Relaxed structures from a DFT study of Au on Si's site in Si (Fd-3m)

They can include metastable forms, forms that only their symmetry keeps from distorting, and reference structures, such as a clean host or a free molecule. Many lattices were held, and may come from another functional. Learned potentials proposed many of the starting structures, and made any amorphous part.

A supercell with the defect (1 Au and 215 Si atoms, net moment 1 μB), relaxed in HSE06:
216
Lattice="16.3327 0 0 0 0 16.3327 0 -16.3327 0" pbc="T T T"
Si 6.115 -15.663 0.686
Si 11.559 -15.665 0.702
Si 0.676 -15.65 0.679
Si 3.407 -12.933 0.684
Si 8.786 -12.945 0.74
Si 14.28 -12.935 0.68
Si 0.699 -10.205 0.695
Si 6.124 -10.209 0.684
Si 11.56 -10.228 0.676
Si 3.403 -7.482 0.68
Si 8.849 -7.491 0.677
Si 14.289 -7.517 0.655
Si 0.673 -4.767 0.674
Si 6.125 -4.765 0.681
Si 11.572 -4.771 0.67
Si 3.396 -2.047 0.681
Si 8.846 -2.048 0.682
Si 14.287 -2.032 0.674
Si 4.761 -14.296 2.048
Si 15.646 -14.292 2.042
Si 12.927 -11.572 2.044
Si 10.212 -8.85 2.039
Si 4.763 -8.844 2.04
Si 15.652 -8.85 2.038
Si 2.039 -6.122 2.036
Si 7.486 -6.127 2.04
Si 12.931 -6.139 2.024
Si 4.762 -3.404 2.041
Si 10.21 -3.41 2.039
Si 15.649 -3.399 2.032
Si 2.036 -0.683 2.04
Si 7.486 -0.686 2.044
Si 10.196 -14.299 2.056
Si 2.051 -11.574 2.05
Si 7.452 -11.57 2.077
Si 12.925 -0.692 2.053
Si 3.395 -15.655 3.405
Si 8.843 -15.662 3.414
Si 14.289 -15.657 3.404
Si 0.678 -12.932 3.402
Si 6.108 -12.935 3.423
Si 11.565 -12.935 3.404
Si 3.407 -10.205 3.404
Si 8.847 -10.21 3.403
Si 14.289 -10.208 3.401
Si 0.68 -7.48 3.397
Si 6.126 -7.486 3.402
Si 11.568 -7.484 3.399
Si 3.401 -4.765 3.401
Si 8.848 -4.766 3.402
Si 14.291 -4.764 3.389
Si 11.566 -2.053 3.409
Si 0.676 -2.044 3.401
Si 6.123 -2.043 3.404
Si 2.038 -14.291 4.767
Si 7.484 -14.295 4.769
Si 12.929 -14.293 4.763
Si 4.76 -11.568 4.768
Si 10.208 -11.57 4.763
Si 15.653 -11.567 4.761
Si 2.043 -8.841 4.756
Si 7.491 -8.844 4.762
Si 12.93 -8.842 4.76
Si 4.764 -6.125 4.762
Si 10.21 -6.122 4.766
Si 15.654 -6.115 4.754
Si 2.041 -3.401 4.762
Si 7.487 -3.404 4.765
Si 12.932 -3.404 4.768
Si 4.762 -0.68 4.766
Si 10.208 -0.689 4.769
Si 15.65 -0.683 4.766
Si 0.676 -15.655 6.126
Si 6.125 -15.653 6.131
Si 11.57 -15.655 6.125
Si 3.41 -12.932 6.118
Si 8.847 -12.93 6.124
Si 14.292 -12.931 6.121
Si 0.687 -10.203 6.115
Si 6.125 -10.204 6.118
Si 11.568 -10.205 6.12
Si 3.404 -7.483 6.122
Si 8.849 -7.484 6.125
Si 14.293 -7.474 6.114
Si 0.679 -4.757 6.124
Si 6.126 -4.765 6.125
Si 11.569 -4.759 6.129
Si 3.401 -2.04 6.125
Si 8.848 -2.045 6.132
Si 14.29 -2.035 6.135
Si 4.762 -14.291 7.489
Si 10.209 -14.293 7.482
Si 15.654 -14.285 7.487
Si 2.067 -11.558 7.461
Si 7.477 -11.572 7.476
Si 12.935 -11.563 7.477
Si 4.773 -8.841 7.48
Si 10.209 -8.847 7.485
Si 15.662 -8.831 7.468
Si 2.044 -6.118 7.482
Si 7.492 -6.122 7.488
Si 12.935 -6.119 7.483
Si 4.767 -3.399 7.485
Si 10.213 -3.399 7.497
Si 15.651 -3.397 7.49
Si 2.039 -0.678 7.488
Si 7.49 -0.68 7.493
Si 12.931 -0.663 7.503
Si 3.404 -15.654 8.85
Si 0.728 -12.929 8.803
Si 6.125 -12.931 8.847
Si 11.568 -12.921 8.836
Si 3.416 -10.203 8.838
Si 8.829 -10.203 8.83
Si 14.307 -10.196 8.819
Si 0.686 -7.479 8.844
Si 6.129 -7.48 8.845
Si 11.574 -7.484 8.839
Si 3.403 -4.755 8.846
Si 14.292 -4.76 8.85
Si 8.852 -15.647 8.854
Si 14.288 -15.617 8.873
Si 8.855 -4.767 8.854
Si 0.675 -2.031 8.851
Si 6.128 -2.042 8.852
Si 11.571 -2.03 8.859
Si 15.736 -11.534 10.129
Si 2.045 -14.286 10.207
Si 7.482 -14.292 10.212
Si 12.936 -14.217 10.249
Si 4.767 -11.568 10.205
Si 10.175 -11.584 10.182
Si 12.939 -8.861 10.195
Si 2.068 -8.83 10.196
Si 7.486 -8.847 10.207
Si 4.774 -6.113 10.205
Si 10.217 -6.135 10.214
Si 15.65 -6.128 10.209
Si 2.037 -3.397 10.208
Si 7.498 -3.398 10.212
Si 12.931 -3.399 10.212
Si 4.763 -0.683 10.21
Si 10.222 -0.656 10.224
Si 15.647 -0.664 10.216
Si 14.394 -12.799 11.505
Si 0.72 -10.195 11.549
Si 11.553 -10.237 11.497
Si 6.124 -15.658 11.572
Si 0.669 -15.627 11.573
Si 11.573 -15.607 11.596
Si 3.411 -12.93 11.568
Si 8.839 -12.935 11.581
Si 6.124 -10.207 11.568
Si 3.417 -7.472 11.566
Si 8.86 -7.506 11.571
Si 14.293 -7.499 11.567
Si 0.676 -4.76 11.569
Si 6.137 -4.76 11.57
Si 11.573 -4.766 11.571
Si 3.397 -2.038 11.57
Si 8.856 -2.033 11.575
Si 14.286 -2.031 11.573
Si 4.764 -14.295 12.931
Si 15.635 -14.235 12.928
Si 2.054 -11.565 12.926
Si 7.478 -11.57 12.934
Si 10.229 -8.898 12.926
Si 15.68 -8.854 12.912
Si 4.767 -8.841 12.929
Si 2.047 -6.118 12.925
Si 7.497 -6.132 12.93
Si 12.933 -6.136 12.926
Si 4.76 -3.406 12.929
Si 10.213 -3.402 12.931
Si 15.647 -3.397 12.93
Si 2.033 -0.669 12.931
Si 7.472 -0.696 12.937
Si 12.927 -0.662 12.934
Si 10.176 -14.29 12.969
Au 12.877 -11.654 12.981
Si 3.407 -15.658 14.292
Si 8.822 -15.67 14.303
Si 14.268 -15.608 14.287
Si 0.703 -12.929 14.294
Si 6.122 -12.935 14.295
Si 3.408 -10.205 14.291
Si 8.843 -10.223 14.302
Si 14.387 -10.249 14.277
Si 0.693 -7.482 14.288
Si 6.126 -7.481 14.292
Si 11.579 -7.515 14.276
Si 3.399 -4.759 14.293
Si 8.857 -4.772 14.289
Si 14.289 -4.768 14.287
Si 6.12 -2.058 14.296
Si 0.67 -2.029 14.291
Si 11.568 -2.035 14.291
Si 11.442 -12.919 14.399
Si 12.934 -8.914 15.607
Si 7.484 -8.848 15.65
Si 10.218 -6.144 15.642
Si 15.648 -6.136 15.643
Si 2.031 -3.399 15.649
Si 12.931 -3.401 15.647
Si 15.637 -0.656 15.64
Si 2.051 -14.297 15.655
Si 7.47 -14.3 15.665
Si 12.888 -14.282 15.669
Si 4.764 -11.569 15.655
Si 10.12 -11.589 15.735
Si 15.685 -11.589 15.677
Si 2.045 -8.847 15.651
Si 4.762 -6.121 15.651
Si 7.491 -3.413 15.653
Si 4.761 -0.693 15.654
Si 10.203 -0.682 15.658

A supercell with the defect (1 Au and 215 Si atoms, net moment 3 μB), relaxed in HSE06:
216
Lattice="16.3327 0 0 0 0 16.3327 0 -16.3327 0" pbc="T T T"
Si 0.681 -15.653 0.681
Si 6.124 -15.653 0.681
Si 11.568 -15.652 0.681
Si 3.402 -12.925 0.675
Si 8.846 -12.931 0.681
Si 14.291 -12.931 0.681
Si 0.68 -10.208 0.68
Si 6.125 -10.209 0.681
Si 11.569 -10.208 0.681
Si 3.404 -7.491 0.675
Si 8.846 -7.486 0.681
Si 14.291 -7.486 0.68
Si 0.68 -4.764 0.678
Si 6.123 -4.762 0.682
Si 11.568 -4.764 0.68
Si 3.403 -2.042 0.678
Si 8.851 -2.042 0.676
Si 14.285 -2.04 0.675
Si 4.765 -14.283 2.033
Si 10.208 -14.29 2.041
Si 15.653 -14.292 2.042
Si 2.042 -11.568 2.039
Si 7.487 -11.569 2.041
Si 12.93 -11.569 2.041
Si 4.765 -8.847 2.041
Si 10.208 -8.847 2.041
Si 15.651 -8.847 2.04
Si 2.038 -6.133 2.032
Si 7.485 -6.123 2.042
Si 12.929 -6.125 2.04
Si 4.762 -3.401 2.042
Si 10.208 -3.402 2.04
Si 15.643 -3.406 2.032
Si 2.043 -0.683 2.04
Si 7.494 -0.679 2.034
Si 12.93 -0.679 2.041
Si 8.847 -15.652 3.403
Si 14.292 -15.653 3.404
Si 3.399 -15.644 3.393
Si 0.682 -12.93 3.402
Si 6.125 -12.93 3.403
Si 11.569 -12.93 3.402
Si 3.402 -10.208 3.402
Si 8.847 -10.208 3.402
Si 14.291 -10.209 3.402
Si 0.679 -7.487 3.403
Si 6.125 -7.486 3.403
Si 11.569 -7.487 3.402
Si 3.404 -4.775 3.393
Si 8.846 -4.763 3.402
Si 14.289 -4.765 3.403
Si 0.669 -2.039 3.392
Si 6.132 -2.043 3.396
Si 11.569 -2.042 3.402
Si 1.998 -3.446 4.716
Si 4.803 -0.639 4.724
Si 2.044 -14.289 4.764
Si 7.493 -14.283 4.762
Si 12.93 -14.29 4.763
Si 4.764 -11.567 4.763
Si 10.21 -11.567 4.763
Si 15.653 -11.569 4.762
Si 2.042 -8.848 4.763
Si 7.487 -8.847 4.763
Si 12.928 -8.849 4.763
Si 4.763 -6.126 4.765
Si 10.209 -6.124 4.762
Si 15.643 -6.133 4.762
Si 7.488 -3.4 4.764
Si 12.929 -3.402 4.763
Si 10.21 -0.68 4.763
Si 15.652 -0.681 4.766
Si 11.569 -15.651 6.125
Si 0.672 -15.641 6.123
Si 6.132 -15.644 6.128
Si 3.402 -12.928 6.125
Si 8.851 -12.926 6.125
Si 14.285 -12.925 6.123
Si 0.68 -10.209 6.125
Si 6.125 -10.208 6.125
Si 11.568 -10.208 6.123
Si 3.403 -7.489 6.125
Si 8.852 -7.491 6.122
Si 14.286 -7.492 6.125
Si 0.673 -4.772 6.125
Si 6.136 -4.774 6.121
Si 11.569 -4.764 6.125
Au 3.4 -2.047 6.131
Si 8.849 -2.041 6.125
Si 14.288 -2.041 6.125
Si 4.762 -14.289 7.484
Si 10.209 -14.29 7.485
Si 15.643 -14.281 7.489
Si 2.042 -11.568 7.486
Si 7.488 -11.568 7.485
Si 12.928 -11.565 7.487
Si 4.765 -8.848 7.485
Si 10.211 -8.848 7.487
Si 15.653 -8.847 7.485
Si 2.045 -6.125 7.483
Si 7.495 -6.133 7.489
Si 12.931 -6.125 7.485
Si 4.813 -3.449 7.531
Si 10.209 -3.402 7.485
Si 15.653 -3.4 7.482
Si 7.488 -0.681 7.484
Si 12.929 -0.68 7.486
Si 1.997 -0.633 7.53
Si 8.847 -15.652 8.846
Si 14.29 -15.653 8.848
Si 0.68 -12.928 8.847
Si 6.125 -12.931 8.845
Si 11.569 -12.93 8.848
Si 3.403 -10.208 8.848
Si 8.847 -10.208 8.848
Si 14.291 -10.207 8.847
Si 0.681 -7.484 8.846
Si 6.125 -7.487 8.848
Si 11.57 -7.486 8.847
Si 8.849 -4.764 8.847
Si 14.293 -4.763 8.845
Si 11.569 -2.042 8.848
Si 3.405 -15.642 8.856
Si 3.402 -4.773 8.856
Si 0.672 -2.043 8.856
Si 6.136 -2.039 8.857
Si 2.039 -14.282 10.217
Si 7.486 -14.291 10.207
Si 12.929 -14.29 10.209
Si 4.765 -11.569 10.207
Si 10.208 -11.569 10.208
Si 15.652 -11.568 10.208
Si 2.042 -8.846 10.207
Si 7.487 -8.848 10.209
Si 12.931 -8.846 10.208
Si 4.766 -6.134 10.217
Si 10.21 -6.125 10.208
Si 15.653 -6.123 10.207
Si 2.045 -3.401 10.208
Si 7.495 -3.406 10.217
Si 12.931 -3.402 10.207
Si 4.762 -0.682 10.209
Si 10.209 -0.68 10.207
Si 15.643 -0.68 10.217
Si 0.679 -15.653 11.57
Si 6.124 -15.653 11.568
Si 11.568 -15.652 11.57
Si 3.405 -12.925 11.574
Si 8.846 -12.931 11.569
Si 14.291 -12.93 11.569
Si 0.68 -10.207 11.568
Si 6.125 -10.209 11.569
Si 11.569 -10.208 11.569
Si 3.402 -7.492 11.575
Si 8.847 -7.486 11.569
Si 14.291 -7.486 11.568
Si 0.681 -4.763 11.568
Si 6.125 -4.765 11.571
Si 11.57 -4.764 11.568
Si 3.402 -2.042 11.572
Si 8.852 -2.04 11.574
Si 14.285 -2.042 11.575
Si 4.764 -14.291 12.93
Si 10.208 -14.291 12.93
Si 15.651 -14.29 12.93
Si 2.04 -11.566 12.932
Si 7.486 -11.569 12.93
Si 12.93 -11.569 12.93
Si 4.764 -8.849 12.932
Si 10.208 -8.847 12.93
Si 15.652 -8.847 12.929
Si 2.042 -6.125 12.929
Si 7.487 -6.126 12.931
Si 12.931 -6.125 12.929
Si 4.764 -3.403 12.931
Si 10.211 -3.404 12.932
Si 15.652 -3.402 12.929
Si 2.042 -0.68 12.931
Si 7.486 -0.68 12.93
Si 12.927 -0.68 12.932
Si 3.402 -15.652 14.291
Si 8.846 -15.652 14.292
Si 14.29 -15.652 14.291
Si 0.68 -12.93 14.291
Si 6.125 -12.931 14.292
Si 11.569 -12.931 14.291
Si 3.404 -10.209 14.291
Si 8.847 -10.208 14.291
Si 14.291 -10.208 14.291
Si 0.68 -7.486 14.29
Si 6.125 -7.487 14.292
Si 11.569 -7.486 14.291
Si 3.403 -4.764 14.291
Si 8.847 -4.764 14.292
Si 14.291 -4.764 14.29
Si 0.68 -2.042 14.291
Si 6.125 -2.042 14.291
Si 11.568 -2.04 14.292
Si 4.764 -11.567 15.65
Si 2.04 -8.849 15.649
Si 12.928 -3.404 15.649
Si 2.042 -14.29 15.651
Si 7.486 -14.291 15.652
Si 12.93 -14.291 15.652
Si 10.208 -11.569 15.652
Si 15.652 -11.569 15.652
Si 7.486 -8.847 15.652
Si 12.93 -8.847 15.651
Si 4.765 -6.124 15.652
Si 10.208 -6.125 15.652
Si 15.652 -6.125 15.65
Si 2.042 -3.402 15.651
Si 7.487 -3.402 15.652
Si 4.764 -0.68 15.651
Si 10.21 -0.68 15.65
Si 15.652 -0.68 15.651
